Relaxed structures from a DFT study of these cases:
- MoO2Cl2 adsorbed on a full inhibitor layer of 2,2,6,6-tetramethyl-3,5-heptanedione (enol) (bound by Hthd + NH2* → C11H19O2* + NH3; 1.7 per nm²) on amorphous Si3N4 with 4.3 NH2 and 4.3 NH per nm²
- the reaction N-H* + MoO2Cl2 → N-MoO2Cl* + HCl at a full inhibitor layer of 2,2,6,6-tetramethyl-3,5-heptanedione (enol) (bound by Hthd + NH2* → C11H19O2* + NH3; 1.7 per nm²) on amorphous Si3N4 with 4.3 NH2 and 4.3 NH per nm²
- the reaction [C11H19O2]* + MoO2Cl2 → Cl* + [C11H19O2]MoO2Cl at a full inhibitor layer of 2,2,6,6-tetramethyl-3,5-heptanedione (enol) (bound by Hthd + NH2* → C11H19O2* + NH3; 1.7 per nm²) on amorphous Si3N4 with 4.3 NH2 and 4.3 NH per nm²
- MoO2Cl2 adsorbed on a full inhibitor layer of 2,2,6,6-tetramethyl-3,5-heptanedione (enol) (bound by Hthd + NH2* → C11H19O2* + NH3; 1.7 per nm²), less one molecule per cell, on amorphous Si3N4 with 4.3 NH2 and 4.3 NH per nm²
- the reaction N-H* + MoO2Cl2 → N-MoO2Cl* + HCl at a full inhibitor layer of 2,2,6,6-tetramethyl-3,5-heptanedione (enol) (bound by Hthd + NH2* → C11H19O2* + NH3; 1.7 per nm²), less one molecule per cell, on amorphous Si3N4 with 4.3 NH2 and 4.3 NH per nm²
- the reaction [C11H19O2]* + MoO2Cl2 → Cl* + [C11H19O2]MoO2Cl at a full inhibitor layer of 2,2,6,6-tetramethyl-3,5-heptanedione (enol) (bound by Hthd + NH2* → C11H19O2* + NH3; 1.7 per nm²), less one molecule per cell, on amorphous Si3N4 with 4.3 NH2 and 4.3 NH per nm²

They can include metastable forms and reference structures, such as a clean host or a free molecule. Learned potentials proposed many of the starting structures, and made any amorphous part.

A slab (C11Cl2H45MoN45O4Si31), relaxed in r2SCAN+rVV10 with the first 39 atoms held:
139
Lattice="10.7284 0 0 0.5929 10.8538 0 0 0 27.5" pbc="T T F"
H 2.188 4.547 6
H 5.754 2.33 6.18
H 10.494 4.261 6.169
H 3.997 7.335 6.398
H 6.981 8.052 6.417
H 3.483 2.948 6.589
H 6.258 10.457 6.727
H 5.228 4.859 6.786
Si 1.007 4.577 6.898
H 1.956 8.568 7.009
H 10.335 1.802 7.178
N 3.734 6.919 7.282
Si 5.192 1.868 7.478
N 3.711 2.662 7.536
N 8.811 6.255 7.483
H 2.967 10.382 7.474
N 5.474 0.144 7.553
H 8.732 0.884 7.605
H 11.187 8.916 7.608
N 0.959 6.191 7.706
Si 7.428 7.49 7.714
N 8.138 0.096 7.828
Si 4.791 5.75 7.882
Si 2.231 7.385 7.867
N 10.335 8.554 8.019
N 1.193 3.546 8.275
Si 10.277 6.88 8.401
N 3.258 10.443 8.433
Si 10.619 2.415 8.501
N 6.178 6.616 8.522
Si 6.697 0.455 8.707
N 6.376 2.136 8.839
Si 2.889 3.427 8.774
Si 9.291 9.658 8.783
Si 8.696 4.95 8.914
N 7.897 8.588 8.904
N 9.094 3.269 8.985
N 3.942 4.813 9.137
N 2.371 7.853 9.543
Si 2.254 0.792 9.618
N 0.53 1.132 9.561
Si 3.489 9.261 9.631
Si 7.502 3.029 9.848
N 9.807 5.96 9.784
N 7.279 4.745 9.895
N 3.052 2.27 10.014
N 4.979 8.62 9.995
Si 6.635 8.918 10.037
Si 6.427 6.204 10.214
N 7.094 10.531 10.346
N 9.635 10.502 10.324
Si 3.943 5.087 10.825
N 3.429 10.559 10.805
Si 10.517 0.254 10.896
Si 1.97 7.078 11.095
N 7.032 7.593 11.101
N 5.019 6.282 11.242
N 2.319 5.35 11.292
Si 10.035 5.753 11.441
N 7.815 2.483 11.467
Si 8.407 10.307 11.524
Si 3.658 2.451 11.631
N 4.654 3.779 11.589
Si 4.709 7.94 11.619
N 0.967 9.668 11.597
N 10.539 4.125 11.824
N 0.391 7.044 11.767
N 3.037 7.994 12.126
N 4.735 1.272 12.246
N 10.499 1.354 12.272
Si 9.449 2.768 12.291
Si 1.464 4.252 12.333
Si 4.386 10.703 12.257
Si 10.635 8.574 12.426
N 8.961 8.835 12.381
H 5.072 4.021 12.485
N 8.757 6.031 12.536
Si 6.459 1.766 12.557
N 2.213 2.719 12.621
Si 7.903 7.499 12.558
N 5.245 9.273 12.595
Si 2.145 9.354 12.834
N 7.296 0.318 12.879
H 8.405 5.262 13.092
Si 1.275 1.372 13.23
N 2.934 10.829 13.3
H 5.824 9.151 13.418
H 7.75 0.178 13.778
N 6.254 2.866 13.832
H 0.904 5.963 13.826
N 9.083 3.16 13.933
N 0.856 8.82 13.86
N 1.408 5.081 13.97
N 6.951 7.545 13.998
H 6.251 6.818 14.11
H 7.079 3.297 14.228
O 4.127 5.074 14.176
H 9.667 3.866 14.355
H 5.482 2.775 14.471
H 9.05 2.349 14.553
H 0.825 4.537 14.605
H 0.958 8.251 14.684
H 3.671 1.55 14.811
O 0.87 1.659 14.824
H 7.454 7.647 14.869
O 2.991 7.353 15.145
O 8.961 0.606 15.21
Mo 3.092 5.69 15.37
H 7.619 9.806 15.512
H 9.594 8.183 15.63
H 3.886 10.045 15.625
H 2.956 2.916 15.673
C 3.423 1.938 15.798
C 1.114 0.906 15.917
C 10.087 10.842 16.132
H 4.347 2.072 16.365
C 0.154 0.146 16.502
C 2.5 0.995 16.564
C 7.773 9.998 16.575
C 3.746 10.457 16.625
C 9.72 8.43 16.688
H 6.811 0.152 16.778
Cl 1.312 5.037 16.857
H 10.772 8.289 16.945
C 9.242 9.862 16.969
H 7.171 9.287 17.146
H 4.722 10.544 17.108
Cl 4.52 5.464 17.163
H 3.147 9.752 17.202
H 9.136 7.721 17.282
H 1.069 10.455 17.378
C 2.339 1.537 17.997
H 1.872 2.523 17.995
H 3.326 1.629 18.458
C 9.389 10.17 18.466
H 1.738 0.87 18.615
H 8.559 0.361 18.678
H 10.393 9.966 18.838
H 8.695 9.545 19.032

A slab (C11Cl2H45MoN45O4Si31), relaxed in r2SCAN+rVV10 with the first 39 atoms held:
139
Lattice="10.7284 0 0 0.5929 10.8538 0 0 0 27.5" pbc="T T F"
H 2.188 4.547 6
H 5.754 2.33 6.18
H 10.494 4.261 6.169
H 3.997 7.335 6.398
H 6.981 8.052 6.417
H 3.483 2.948 6.589
H 6.258 10.457 6.727
H 5.228 4.859 6.786
Si 1.007 4.577 6.898
H 1.956 8.568 7.009
H 10.335 1.802 7.178
N 3.734 6.919 7.282
Si 5.192 1.868 7.478
N 3.711 2.662 7.536
N 8.811 6.255 7.483
H 2.967 10.382 7.474
N 5.474 0.144 7.553
H 8.732 0.884 7.605
H 11.187 8.916 7.608
N 0.959 6.191 7.706
Si 7.428 7.49 7.714
N 8.138 0.096 7.828
Si 4.791 5.75 7.882
Si 2.231 7.385 7.867
N 10.335 8.554 8.019
N 1.193 3.546 8.275
Si 10.277 6.88 8.401
N 3.258 10.443 8.433
Si 10.619 2.415 8.501
N 6.178 6.616 8.522
Si 6.697 0.455 8.707
N 6.376 2.136 8.839
Si 2.889 3.427 8.774
Si 9.291 9.658 8.783
Si 8.696 4.95 8.914
N 7.897 8.588 8.904
N 9.094 3.269 8.985
N 3.942 4.813 9.137
N 2.371 7.853 9.543
Si 2.255 0.802 9.609
N 0.533 1.134 9.553
Si 3.469 9.265 9.64
N 9.779 5.983 9.791
Si 7.5 3.027 9.852
N 7.276 4.745 9.898
N 3.064 2.27 10.008
N 4.975 8.647 9.994
Si 6.624 8.929 10.007
Si 6.408 6.195 10.212
N 7.097 10.53 10.34
N 9.648 10.511 10.308
Si 3.918 5.081 10.828
N 3.389 10.571 10.812
Si 10.536 0.245 10.89
Si 1.992 7.062 11.104
N 6.967 7.628 11.142
N 4.995 6.288 11.201
N 2.3 5.337 11.279
Si 10.041 5.75 11.444
N 7.795 2.457 11.469
Si 8.426 10.316 11.493
Si 3.632 2.453 11.641
N 4.628 3.787 11.631
Si 4.748 7.948 11.622
N 0.965 9.655 11.602
N 0.402 7.046 11.746
N 10.522 4.122 11.785
N 3.068 8.014 12.128
N 4.703 1.253 12.246
N 10.483 1.344 12.257
Si 9.449 2.779 12.277
N 8.978 8.837 12.344
Si 4.312 10.705 12.278
Si 1.431 4.27 12.406
Si 10.646 8.549 12.424
Si 6.428 1.746 12.542
H 5.046 4.041 12.524
N 8.73 6.029 12.533
Si 7.931 7.502 12.532
N 2.191 2.7 12.606
N 5.225 9.29 12.679
H 6.184 9.642 12.687
N 7.213 0.25 12.862
Si 2.129 9.322 12.853
Si 1.25 1.378 13.223
H 8.56 5.319 13.239
N 2.884 10.807 13.333
H 7.735 0.167 13.736
N 6.272 2.825 13.845
N 9.121 3.198 13.914
N 0.894 8.632 13.884
N 1.337 4.923 13.998
H 6.397 8.43 14.045
H 1.098 5.908 14.071
O 4.906 5.897 14.085
N 7.076 7.663 14.11
H 7.107 3.293 14.184
H 9.887 3.739 14.312
H 8.966 2.399 14.523
H 5.587 2.645 14.563
H 2.15 4.756 14.578
H 0.632 9.152 14.711
O 0.825 1.663 14.806
H 7.786 7.977 14.771
H 3.694 1.264 14.892
O 9.036 0.444 15.045
H 3.075 2.862 15.339
Mo 5.791 6.31 15.463
H 7.54 10.022 15.609
C 3.43 1.908 15.73
C 1.058 1.019 15.95
Cl 7.951 5.55 15.975
O 5.232 7.781 16.074
H 9.489 8.326 16.09
C 9.451 0.098 16.154
H 4.329 2.1 16.319
H 3.743 10.078 16.277
C 0.086 0.3 16.581
C 2.403 1.239 16.639
C 7.659 10.362 16.638
H 6.746 0.553 16.665
Cl 4.935 4.837 17.014
C 9.514 8.737 17.104
C 9.1 10.217 17.121
C 3.582 10.756 17.117
H 6.99 9.777 17.271
H 1.724 3.12 17.519
H 10.529 8.594 17.484
H 0.952 10.743 17.541
H 3.954 0.087 17.593
H 8.833 8.148 17.722
C 2.149 2.167 17.844
H 2.945 10.256 17.846
H 3.097 2.374 18.347
C 9.204 10.77 18.548
H 8.416 0.99 18.57
H 1.466 1.711 18.562
H 10.182 10.591 18.997
H 8.46 10.279 19.179

A slab (C11H45N45O2Si31), relaxed in r2SCAN+rVV10 with the first 39 atoms held:
134
Lattice="10.7284 0 0 0.5929 10.8538 0 0 0 27.5" pbc="T T F"
H 2.188 4.547 6
H 5.754 2.33 6.18
H 10.494 4.261 6.169
H 3.997 7.335 6.398
H 6.981 8.052 6.417
H 3.483 2.948 6.589
H 6.258 10.457 6.727
H 5.228 4.859 6.786
Si 1.007 4.577 6.898
H 1.956 8.568 7.009
H 10.335 1.802 7.178
N 3.734 6.919 7.282
Si 5.192 1.868 7.478
N 3.711 2.662 7.536
N 8.811 6.255 7.483
H 2.967 10.382 7.474
N 5.474 0.144 7.553
H 8.732 0.884 7.605
H 11.187 8.916 7.608
N 0.959 6.191 7.706
Si 7.428 7.49 7.714
N 8.138 0.096 7.828
Si 4.791 5.75 7.882
Si 2.231 7.385 7.867
N 10.335 8.554 8.019
N 1.193 3.546 8.275
Si 10.277 6.88 8.401
N 3.258 10.443 8.433
Si 10.619 2.415 8.501
N 6.178 6.616 8.522
Si 6.697 0.455 8.707
N 6.376 2.136 8.839
Si 2.889 3.427 8.774
Si 9.291 9.658 8.783
Si 8.696 4.95 8.914
N 7.897 8.588 8.904
N 9.094 3.269 8.985
N 3.942 4.813 9.137
N 2.371 7.853 9.543
Si 2.256 0.793 9.618
N 0.532 1.132 9.564
Si 3.484 9.259 9.63
Si 7.502 3.03 9.841
N 9.796 5.969 9.782
N 7.275 4.743 9.89
N 3.068 2.262 10.002
N 4.977 8.622 9.993
Si 6.632 8.921 10.032
Si 6.423 6.2 10.215
N 7.094 10.531 10.349
N 9.637 10.5 10.321
Si 3.925 5.088 10.827
N 3.421 10.557 10.811
Si 10.514 0.255 10.897
Si 1.974 7.058 11.095
N 7.015 7.602 11.112
N 5.016 6.276 11.247
N 2.298 5.337 11.264
Si 10.045 5.739 11.435
N 7.804 2.479 11.461
Si 8.412 10.301 11.521
Si 3.643 2.445 11.63
N 4.621 3.787 11.619
Si 4.72 7.939 11.617
N 0.962 9.674 11.614
N 10.537 4.107 11.772
N 0.394 7.037 11.756
N 3.044 7.987 12.128
N 4.733 1.27 12.246
N 10.474 1.346 12.276
Si 9.45 2.785 12.268
Si 4.379 10.702 12.261
Si 1.454 4.256 12.374
Si 10.649 8.554 12.422
N 8.977 8.832 12.377
Si 6.458 1.759 12.534
H 5.092 3.999 12.496
N 8.744 6.017 12.509
Si 7.922 7.495 12.546
N 2.194 2.685 12.584
N 5.227 9.27 12.615
Si 2.151 9.347 12.826
N 7.28 0.304 12.879
Si 1.264 1.368 13.205
H 8.503 5.283 13.164
N 2.927 10.823 13.315
H 5.916 9.202 13.354
H 7.769 0.195 13.763
N 6.269 2.883 13.809
N 9.109 3.228 13.913
N 1.534 4.95 13.949
N 0.883 8.78 13.871
N 7.005 7.589 14.011
H 1.167 5.876 14.106
H 7.12 3.313 14.158
H 6.288 6.888 14.155
H 9.861 3.805 14.274
H 9.028 2.418 14.527
H 5.606 2.66 14.536
H 1.013 8.102 14.607
H 3.641 1.616 14.799
O 0.858 1.695 14.804
H 1.437 4.356 14.758
H 7.546 7.683 14.859
O 8.958 0.659 15.221
H 7.618 9.867 15.549
H 3.006 3.048 15.613
H 9.633 8.285 15.667
C 3.414 2.049 15.773
H 3.882 10.165 15.758
C 1.1 0.999 15.92
C 9.492 0.068 16.158
H 4.349 2.151 16.331
C 0.148 0.248 16.534
C 2.477 1.152 16.579
C 7.771 10.082 16.607
C 9.72 8.518 16.731
C 3.733 10.627 16.735
H 6.813 0.242 16.788
H 10.766 8.383 17.016
C 9.239 9.95 17.007
H 7.164 9.386 17.193
H 4.706 10.747 17.218
H 9.117 7.807 17.302
H 3.132 9.955 17.35
H 1.06 10.596 17.434
H 1.795 2.761 17.888
C 2.281 1.786 17.969
H 3.255 1.929 18.443
C 9.38 10.266 18.502
H 1.673 1.158 18.62
H 8.544 0.457 18.708
H 10.385 10.07 18.879
H 8.688 9.64 19.071

A slab (C11Cl2H45MoN45O4Si31), relaxed in r2SCAN+rVV10 with the first 39 atoms held:
139
Lattice="10.7284 0 0 0.5929 10.8538 0 0 0 27.5" pbc="T T F"
H 2.188 4.547 6
H 5.754 2.33 6.18
H 10.494 4.261 6.169
H 3.997 7.335 6.398
H 6.981 8.052 6.417
H 3.483 2.948 6.589
H 6.258 10.457 6.727
H 5.228 4.859 6.786
Si 1.007 4.577 6.898
H 1.956 8.568 7.009
H 10.335 1.802 7.178
N 3.734 6.919 7.282
Si 5.192 1.868 7.478
N 3.711 2.662 7.536
N 8.811 6.255 7.483
H 2.967 10.382 7.474
N 5.474 0.144 7.553
H 8.732 0.884 7.605
H 11.187 8.916 7.608
N 0.959 6.191 7.706
Si 7.428 7.49 7.714
N 8.138 0.096 7.828
Si 4.791 5.75 7.882
Si 2.231 7.385 7.867
N 10.335 8.554 8.019
N 1.193 3.546 8.275
Si 10.277 6.88 8.401
N 3.258 10.443 8.433
Si 10.619 2.415 8.501
N 6.178 6.616 8.522
Si 6.697 0.455 8.707
N 6.376 2.136 8.839
Si 2.889 3.427 8.774
Si 9.291 9.658 8.783
Si 8.696 4.95 8.914
N 7.897 8.588 8.904
N 9.094 3.269 8.985
N 3.942 4.813 9.137
N 2.371 7.853 9.543
Si 2.258 0.794 9.619
N 0.533 1.133 9.557
Si 3.49 9.259 9.627
Si 7.504 3.029 9.846
N 9.802 5.961 9.781
N 7.276 4.743 9.893
N 3.051 2.275 10.022
N 4.979 8.618 9.995
Si 6.637 8.915 10.04
Si 6.425 6.201 10.214
N 7.092 10.53 10.349
N 9.631 10.509 10.322
Si 3.932 5.09 10.825
N 3.436 10.557 10.801
Si 10.516 0.258 10.889
Si 1.966 7.071 11.092
N 7.036 7.586 11.099
N 5.015 6.282 11.245
N 2.304 5.341 11.272
Si 10.033 5.754 11.436
N 7.813 2.483 11.467
Si 8.406 10.31 11.523
Si 3.648 2.456 11.647
N 4.628 3.795 11.622
Si 4.706 7.941 11.618
N 0.968 9.668 11.574
N 11.112 7.052 11.748
N 10.536 4.125 11.81
N 3.034 7.985 12.133
N 4.736 1.277 12.25
N 10.498 1.354 12.267
Si 9.45 2.774 12.286
Si 4.391 10.705 12.251
Si 1.446 4.261 12.353
Si 10.632 8.578 12.408
N 8.955 8.839 12.38
H 5.084 4.024 12.504
N 8.757 6.029 12.534
Si 6.463 1.774 12.557
N 2.207 2.726 12.644
Si 7.903 7.494 12.558
N 5.249 9.274 12.59
Si 2.14 9.359 12.816
N 7.307 0.329 12.882
Si 1.271 1.369 13.231
H 8.488 5.277 13.159
N 2.933 10.83 13.286
H 5.802 9.137 13.429
H 7.713 0.146 13.791
N 6.273 2.881 13.822
N 0.846 8.841 13.842
N 9.121 3.201 13.928
N 1.406 5.114 13.932
H 0.697 5.853 13.89
N 6.948 7.536 13.997
H 6.276 6.784 14.122
H 7.081 3.369 14.186
H 9.877 3.744 14.332
H 8.985 2.399 14.541
H 5.523 2.798 14.49
O 4.271 5.061 14.647
H 0.973 8.257 14.652
H 3.713 1.38 14.811
O 0.824 1.58 14.833
H 7.452 7.661 14.864
Mo 2.765 5.624 15.183
O 2.798 7.311 15.32
O 8.821 0.749 15.486
H 3.853 9.895 15.541
H 2.968 2.753 15.629
H 9.639 8.133 15.612
H 7.605 9.741 15.561
C 3.426 1.778 15.783
C 1.085 0.794 15.887
C 10.031 10.817 16.23
H 7.786 1.834 16.389
H 4.331 1.918 16.379
C 0.121 0.031 16.477
C 2.482 0.831 16.519
C 3.709 10.284 16.548
C 7.758 9.824 16.638
C 9.775 8.352 16.674
H 10.837 8.249 16.906
C 9.238 9.752 17.009
H 4.682 10.354 17.04
H 7.308 10.763 16.963
H 7.22 9.009 17.128
H 3.102 9.568 17.103
Cl 7.218 2.723 17.176
Cl 2.236 4.889 17.272
H 9.231 7.604 17.257
H 1.068 10.263 17.287
C 2.32 1.322 17.973
H 1.803 2.28 18.014
H 3.309 1.446 18.42
C 9.385 10.017 18.517
H 1.761 0.606 18.576
H 8.48 0.179 18.767
H 10.409 9.876 18.865
H 8.747 9.321 19.066

A slab (C11ClH44MoN45O4Si31), relaxed in r2SCAN+rVV10 with the first 39 atoms held:
137
Lattice="10.7284 0 0 0.5929 10.8538 0 0 0 27.5" pbc="T T F"
H 2.188 4.547 6
H 5.754 2.33 6.18
H 10.494 4.261 6.169
H 3.997 7.335 6.398
H 6.981 8.052 6.417
H 3.483 2.948 6.589
H 6.258 10.457 6.727
H 5.228 4.859 6.786
Si 1.007 4.577 6.898
H 1.956 8.568 7.009
H 10.335 1.802 7.178
N 3.734 6.919 7.282
Si 5.192 1.868 7.478
N 3.711 2.662 7.536
N 8.811 6.255 7.483
H 2.967 10.382 7.474
N 5.474 0.144 7.553
H 8.732 0.884 7.605
H 11.187 8.916 7.608
N 0.959 6.191 7.706
Si 7.428 7.49 7.714
N 8.138 0.096 7.828
Si 4.791 5.75 7.882
Si 2.231 7.385 7.867
N 10.335 8.554 8.019
N 1.193 3.546 8.275
Si 10.277 6.88 8.401
N 3.258 10.443 8.433
Si 10.619 2.415 8.501
N 6.178 6.616 8.522
Si 6.697 0.455 8.707
N 6.376 2.136 8.839
Si 2.889 3.427 8.774
Si 9.291 9.658 8.783
Si 8.696 4.95 8.914
N 7.897 8.588 8.904
N 9.094 3.269 8.985
N 3.942 4.813 9.137
N 2.371 7.853 9.543
Si 2.256 0.794 9.62
N 0.532 1.134 9.561
Si 3.49 9.259 9.627
Si 7.505 3.028 9.848
N 9.802 5.961 9.781
N 7.276 4.742 9.892
N 3.05 2.275 10.022
N 4.979 8.616 9.994
Si 6.636 8.915 10.038
Si 6.426 6.201 10.214
N 7.09 10.53 10.346
N 9.631 10.51 10.323
Si 3.931 5.092 10.823
N 3.435 10.557 10.801
Si 10.515 0.26 10.895
Si 1.965 7.071 11.091
N 7.035 7.588 11.099
N 5.016 6.281 11.246
N 2.301 5.34 11.263
Si 10.03 5.753 11.436
N 7.814 2.484 11.47
Si 8.403 10.31 11.523
Si 3.645 2.457 11.646
N 4.623 3.797 11.623
Si 4.707 7.94 11.617
N 0.968 9.668 11.581
N 10.532 4.123 11.811
N 11.111 7.049 11.751
N 3.035 7.982 12.133
N 4.733 1.278 12.249
N 10.5 1.355 12.276
Si 9.447 2.772 12.293
Si 1.445 4.256 12.342
Si 4.389 10.705 12.251
Si 10.633 8.577 12.413
N 8.958 8.839 12.379
H 5.091 4.023 12.499
N 8.748 6.025 12.527
Si 6.459 1.769 12.556
N 2.206 2.726 12.643
Si 7.905 7.496 12.557
N 5.246 9.274 12.589
Si 2.142 9.356 12.819
N 7.289 0.318 12.881
Si 1.274 1.368 13.241
H 8.503 5.282 13.172
N 2.935 10.827 13.287
H 5.819 9.146 13.416
H 7.752 0.184 13.776
N 6.271 2.878 13.823
H 0.768 5.932 13.795
N 0.854 8.828 13.847
N 9.114 3.204 13.937
N 1.404 5.134 13.906
N 6.959 7.549 14
H 7.077 3.374 14.179
H 6.298 6.794 14.154
H 9.886 3.723 14.34
H 8.963 2.393 14.539
H 5.493 2.836 14.46
H 0.98 8.249 14.661
H 3.714 1.388 14.824
O 0.885 1.601 14.848
O 4.214 4.946 14.818
H 7.452 7.734 14.862
O 8.936 0.617 15.233
Mo 2.696 5.575 15.24
O 2.786 7.259 15.383
H 7.582 9.828 15.49
H 3.849 9.873 15.518
H 9.561 8.17 15.576
C 3.476 1.74 15.827
H 3.065 2.744 15.75
C 1.117 0.797 15.904
C 10.062 10.81 16.124
H 4.406 1.8 16.398
C 0.137 0.056 16.479
C 2.514 0.798 16.542
C 3.706 10.235 16.535
C 9.671 8.392 16.64
C 7.739 9.984 16.558
H 6.786 0.134 16.79
H 10.719 8.238 16.908
C 9.206 9.824 16.945
H 4.677 10.263 17.035
H 7.129 9.263 17.108
H 3.074 9.52 17.061
H 9.071 7.677 17.211
Cl 1.967 4.842 17.274
H 1.044 10.319 17.326
C 2.374 1.258 18.007
H 1.891 2.232 18.072
C 9.357 10.107 18.447
H 3.368 1.337 18.454
H 1.795 0.547 18.597
H 8.527 0.294 18.676
H 10.363 9.898 18.813
H 8.665 9.472 19.006

A slab (C11H45N45O2Si31), relaxed in r2SCAN+rVV10 with the first 39 atoms held:
134
Lattice="10.7284 0 0 0.5929 10.8538 0 0 0 27.5" pbc="T T F"
H 2.188 4.547 6
H 5.754 2.33 6.18
H 10.494 4.261 6.169
H 3.997 7.335 6.398
H 6.981 8.052 6.417
H 3.483 2.948 6.589
H 6.258 10.457 6.727
H 5.228 4.859 6.786
Si 1.007 4.577 6.898
H 1.956 8.568 7.009
H 10.335 1.802 7.178
N 3.734 6.919 7.282
Si 5.192 1.868 7.478
N 3.711 2.662 7.536
N 8.811 6.255 7.483
H 2.967 10.382 7.474
N 5.474 0.144 7.553
H 8.732 0.884 7.605
H 11.187 8.916 7.608
N 0.959 6.191 7.706
Si 7.428 7.49 7.714
N 8.138 0.096 7.828
Si 4.791 5.75 7.882
Si 2.231 7.385 7.867
N 10.335 8.554 8.019
N 1.193 3.546 8.275
Si 10.277 6.88 8.401
N 3.258 10.443 8.433
Si 10.619 2.415 8.501
N 6.178 6.616 8.522
Si 6.697 0.455 8.707
N 6.376 2.136 8.839
Si 2.889 3.427 8.774
Si 9.291 9.658 8.783
Si 8.696 4.95 8.914
N 7.897 8.588 8.904
N 9.094 3.269 8.985
N 3.942 4.813 9.137
N 2.371 7.853 9.543
Si 2.253 0.796 9.612
N 0.531 1.136 9.563
Si 3.472 9.261 9.639
Si 7.5 3.03 9.846
N 9.789 5.978 9.786
N 7.278 4.749 9.903
N 3.066 2.264 10.001
N 4.974 8.643 9.992
Si 6.622 8.932 10.005
Si 6.405 6.201 10.216
N 7.095 10.533 10.339
N 9.643 10.512 10.308
Si 3.921 5.076 10.827
N 3.392 10.563 10.813
Si 10.52 0.255 10.895
Si 2.003 7.065 11.108
N 6.933 7.642 11.147
N 4.997 6.271 11.223
N 2.301 5.335 11.274
Si 10.051 5.749 11.44
N 7.797 2.463 11.464
Si 8.422 10.291 11.494
Si 3.636 2.439 11.631
N 4.623 3.776 11.623
Si 4.793 7.943 11.631
N 0.957 9.668 11.612
N 10.529 4.109 11.768
N 0.415 7.034 11.759
N 3.085 8.011 12.134
N 4.716 1.25 12.24
N 10.465 1.344 12.275
Si 9.446 2.785 12.268
N 8.97 8.809 12.314
Si 4.335 10.698 12.272
Si 1.447 4.255 12.378
Si 10.642 8.545 12.411
Si 6.441 1.736 12.528
H 5.075 4.006 12.505
N 8.762 6.039 12.533
N 2.186 2.68 12.584
Si 7.893 7.488 12.563
N 5.223 9.285 12.699
Si 2.139 9.336 12.834
N 7.237 0.252 12.862
H 6.183 9.583 12.865
H 8.398 5.247 13.051
Si 1.25 1.367 13.21
N 2.901 10.818 13.325
H 7.75 0.168 13.739
N 6.265 2.833 13.82
N 9.097 3.229 13.91
N 0.864 8.771 13.868
N 1.515 4.936 13.956
N 6.965 7.395 13.991
H 1.159 5.863 14.126
H 7.104 3.289 14.162
H 6.209 8.012 14.238
H 9.827 3.834 14.27
H 9.027 2.422 14.529
H 5.585 2.635 14.536
H 0.983 8.094 14.607
H 3.611 1.632 14.814
O 0.845 1.692 14.808
H 1.453 4.339 14.765
H 7.352 6.917 14.789
O 8.954 0.619 15.166
H 7.648 9.707 15.453
H 2.982 3.04 15.674
H 9.615 8.184 15.698
H 3.89 10.161 15.729
C 3.389 2.036 15.801
C 1.08 0.973 15.913
C 9.474 0.024 16.107
H 4.326 2.12 16.358
C 0.126 0.207 16.504
C 7.756 9.998 16.498
H 6.777 0.161 16.604
C 2.452 1.118 16.583
C 9.721 8.477 16.745
C 3.715 10.594 16.715
H 10.772 8.375 17.027
C 9.212 9.91 16.951
H 7.142 9.327 17.104
H 4.676 10.707 17.223
H 3.105 9.9 17.296
H 9.135 7.788 17.36
H 1.031 10.542 17.399
H 1.748 2.695 17.919
C 2.244 1.724 17.984
C 9.301 10.286 18.437
H 3.214 1.866 18.467
H 8.439 0.48 18.596
H 1.639 1.076 18.62
H 10.298 10.126 18.85
H 8.604 9.668 19.008
